Relaxed structures: Fm-3m NiSi2(111) on Pmc21 InGaN2(010) [wurtzite (10-10)]

3 cells of NiSi2(111) on 2 of InGaN2(010), with [11-2] along [10-1]; the film is strained by +1.5% and −4.4% in the plane and +1.3% along its normal. The learned potential PET-MAD placed the film on the substrate, for up to three pairs of terminations. DFT then relaxed up to 6 Å on each side of the interface, with the rest of the substrate held and the rest of the film rigid, and the same atoms of each slab alone.

The interface (16 Ga, 16 In, 32 N, 12 Ni and 24 Si atoms), relaxed in r2SCAN+rVV10:
100
Lattice="3.3411 5.4497 0 -3.3411 5.4497 0 0 0 48" pbc="T T F"
N 0.001 3.218 6.872
N 0.001 8.668 6.872
In -0.001 5.247 7.098
In -0.001 10.697 7.098
Ga -1.669 8.164 7.71
Ga 1.672 8.164 7.71
N -1.672 6.226 7.912
N 1.67 6.226 7.912
N -1.671 3.503 9.563
N 1.67 3.503 9.563
Ga -1.67 5.433 9.735
Ga 1.671 5.433 9.735
N 0 0.567 10.588
In 0 2.741 10.633
N 0 6.016 10.588
In 0 8.19 10.633
N 0 3.278 12.735
In 0 5.449 12.669
N 0 8.728 12.735
In 0 10.898 12.669
Ga -1.671 8.167 13.644
Ga 1.671 8.167 13.644
N -1.671 6.223 13.743
N 1.671 6.223 13.743
N -1.671 3.499 15.42
N 1.671 3.499 15.42
Ga -1.671 5.442 15.519
Ga 1.671 5.442 15.519
N 0 0.553 16.428
N 0 6.003 16.428
In 0 2.724 16.494
In 0 8.173 16.494
In 0 5.449 18.518
In 0 10.898 18.518
N 0 3.278 18.584
N 0 8.728 18.584
Ga -1.671 8.167 19.492
Ga 1.671 8.167 19.492
N -1.671 6.223 19.591
N 1.671 6.223 19.591
N -1.671 3.499 21.269
N 1.671 3.499 21.269
Ga -1.671 5.442 21.368
Ga 1.671 5.442 21.368
N 0 0.553 22.276
In 0 2.724 22.343
N 0 6.003 22.276
In 0 8.173 22.343
In -0.006 0.01 24.383
N 0.014 3.274 24.417
In -0.005 5.446 24.372
N 0.005 8.737 24.41
Ga -1.648 8.176 25.315
Ga 1.668 8.172 25.296
N -1.673 6.237 25.475
N 1.658 6.229 25.484
N -1.616 3.535 27.021
N 1.686 3.504 27.075
Ga -1.634 5.459 27.25
Ga 1.601 5.433 27.262
In 0.009 2.634 28.063
N -0.037 0.379 28.216
N -0.03 6.129 28.223
In 0.069 8.414 28.227
Si -0.021 10.632 29.94
Si -0.006 6.426 30.012
Si 0.098 3.098 30.464
Ni 1.059 8.533 30.801
Ni 1.253 4.919 31.108
Ni -2.097 6.679 31.119
Si 2.333 6.753 31.73
Si -1.014 4.854 31.75
Si -0.98 8.522 31.791
Si 1.187 8.523 33.203
Si 1.26 4.886 33.345
Si -2.081 6.701 33.351
Ni -0.955 4.852 34.123
Ni 2.383 6.737 34.111
Ni -0.941 8.518 34.172
Si 0.213 3.067 34.929
Si 0.206 6.692 34.904
Si 0.203 10.344 34.905
Si -0.912 4.88 36.453
Si 2.429 6.696 36.453
Si -0.912 8.513 36.453
Ni 0.245 3.063 37.237
Ni 0.245 6.696 37.237
Ni 0.245 10.329 37.237
Si 1.399 4.881 38.063
Si -1.942 6.697 38.063
Si 1.399 8.514 38.063
Si 0.223 3.066 39.602
Si 0.223 6.699 39.602
Si 0.223 10.332 39.602
Ni 1.382 4.882 40.355
Ni -1.959 6.698 40.355
Ni 1.382 8.515 40.355
Si -0.799 4.884 41.14
Si 2.542 6.701 41.14
Si -0.799 8.517 41.14

The strained slab of Fm-3m NiSi2(111) alone (12 Ni and 24 Si atoms), relaxed in r2SCAN+rVV10:
36
Lattice="3.3411 5.4497 0 -3.3411 5.4497 0 0 0 24" pbc="T T F"
Si 0.065 3.055 6.618
Si 0.064 6.688 6.618
Si 0.065 10.321 6.618
Ni 1.216 4.872 7.346
Ni -2.125 6.688 7.346
Ni 1.216 8.505 7.346
Si -0.973 4.871 8.072
Si 2.368 6.688 8.072
Si -0.973 8.505 8.072
Si 1.217 4.871 9.633
Si -2.124 6.688 9.633
Si 1.217 8.504 9.633
Ni -0.972 4.871 10.433
Ni 2.369 6.687 10.433
Ni -0.973 8.504 10.433
Si 0.183 3.054 11.226
Si 0.182 6.687 11.226
Si 0.182 10.32 11.226
Si -0.961 4.869 12.764
Si 2.38 6.686 12.764
Si -0.961 8.503 12.764
Ni 0.196 3.053 13.547
Ni 0.196 6.686 13.547
Ni 0.196 10.319 13.547
Si 1.35 4.871 14.373
Si -1.992 6.687 14.373
Si 1.35 8.504 14.373
Si 0.174 3.056 15.912
Si 0.174 6.689 15.912
Si 0.174 10.322 15.912
Ni 1.333 4.872 16.665
Ni -2.008 6.688 16.665
Ni 1.333 8.505 16.665
Si -0.848 4.874 17.45
Si 2.493 6.69 17.45
Si -0.848 8.507 17.45

The interface (16 Ga, 16 In, 32 N, 12 Ni and 24 Si atoms), relaxed in r2SCAN+rVV10:
100
Lattice="3.3411 5.4497 0 -3.3411 5.4497 0 0 0 48" pbc="T T F"
N -1.671 3.511 6.776
N 1.67 3.511 6.776
Ga -1.673 5.277 7.142
Ga 1.668 5.277 7.142
N -0.003 0.595 7.725
In 0.001 2.744 7.723
N -0.003 6.044 7.725
In 0.001 8.194 7.723
N -0.002 3.261 9.887
In -0.003 5.421 9.877
N -0.002 8.711 9.887
In -0.003 10.87 9.877
Ga -1.671 2.728 10.789
Ga 1.67 2.728 10.789
N -1.673 6.23 10.899
N 1.668 6.23 10.899
N -1.671 3.499 12.578
N 1.671 3.499 12.578
Ga -1.671 5.442 12.677
Ga 1.671 5.442 12.677
N 0 0.553 13.586
N 0 6.003 13.586
In 0 2.724 13.652
In 0 8.173 13.652
N 0 3.278 15.741
In 0 5.449 15.675
N 0 8.728 15.741
In 0 10.898 15.675
N -1.671 6.223 16.749
N 1.671 6.223 16.749
Ga -1.671 8.167 16.65
Ga 1.671 8.167 16.65
N -1.671 3.499 18.427
N 1.671 3.499 18.427
Ga -1.671 5.442 18.525
Ga 1.671 5.442 18.525
N 0 0.553 19.434
N 0 6.003 19.434
In 0 2.724 19.5
In 0 8.173 19.5
In 0 5.449 21.524
In 0 10.898 21.524
N 0 3.278 21.59
N 0 8.728 21.59
Ga -1.671 8.167 22.499
Ga 1.671 8.167 22.499
N -1.671 6.223 22.597
N 1.671 6.223 22.597
N -1.657 3.494 24.27
N 1.674 3.504 24.263
Ga -1.676 5.434 24.366
Ga 1.667 5.441 24.378
N -0.001 0.549 25.299
In 0.017 2.718 25.334
N -0.016 5.981 25.302
In 0.004 8.147 25.292
N 0.031 3.261 27.433
In -3.308 5.434 27.383
In -0.105 5.416 27.397
N 0.079 8.715 27.352
Ga 1.773 2.895 28.34
Ga 1.699 8.057 28.288
N 1.624 6.037 28.462
N -1.716 6.373 28.471
Si 1.597 5.261 30.116
Si -1.728 6.646 30.237
Si -1.661 3.252 30.504
Ni -0.704 8.694 30.878
Ni -0.514 5.049 31.24
Ni -0.523 1.395 31.265
Si -2.782 4.997 31.829
Si 0.571 6.906 31.805
Si 0.601 3.222 31.887
Si -0.568 8.669 33.297
Si -0.498 1.402 33.477
Si -0.497 5.03 33.462
Ni -2.715 4.995 34.218
Ni 0.622 6.887 34.206
Ni 0.651 3.215 34.275
Si -1.543 3.214 35.024
Si 1.786 5.043 35.001
Si -1.553 6.835 35
Si 0.667 3.211 36.551
Si -2.674 5.027 36.551
Si 0.667 6.844 36.551
Ni -1.517 3.211 37.334
Ni 1.824 5.027 37.334
Ni -1.517 6.844 37.334
Si -0.363 1.395 38.16
Si -0.363 5.028 38.16
Si -0.363 8.662 38.16
Si -1.539 3.213 39.699
Si 1.802 5.03 39.699
Si -1.539 6.847 39.699
Ni -0.38 1.396 40.452
Ni -0.38 5.029 40.452
Ni -0.38 8.662 40.452
Si 0.78 3.215 41.237
Si -2.561 5.032 41.237
Si 0.78 6.848 41.237
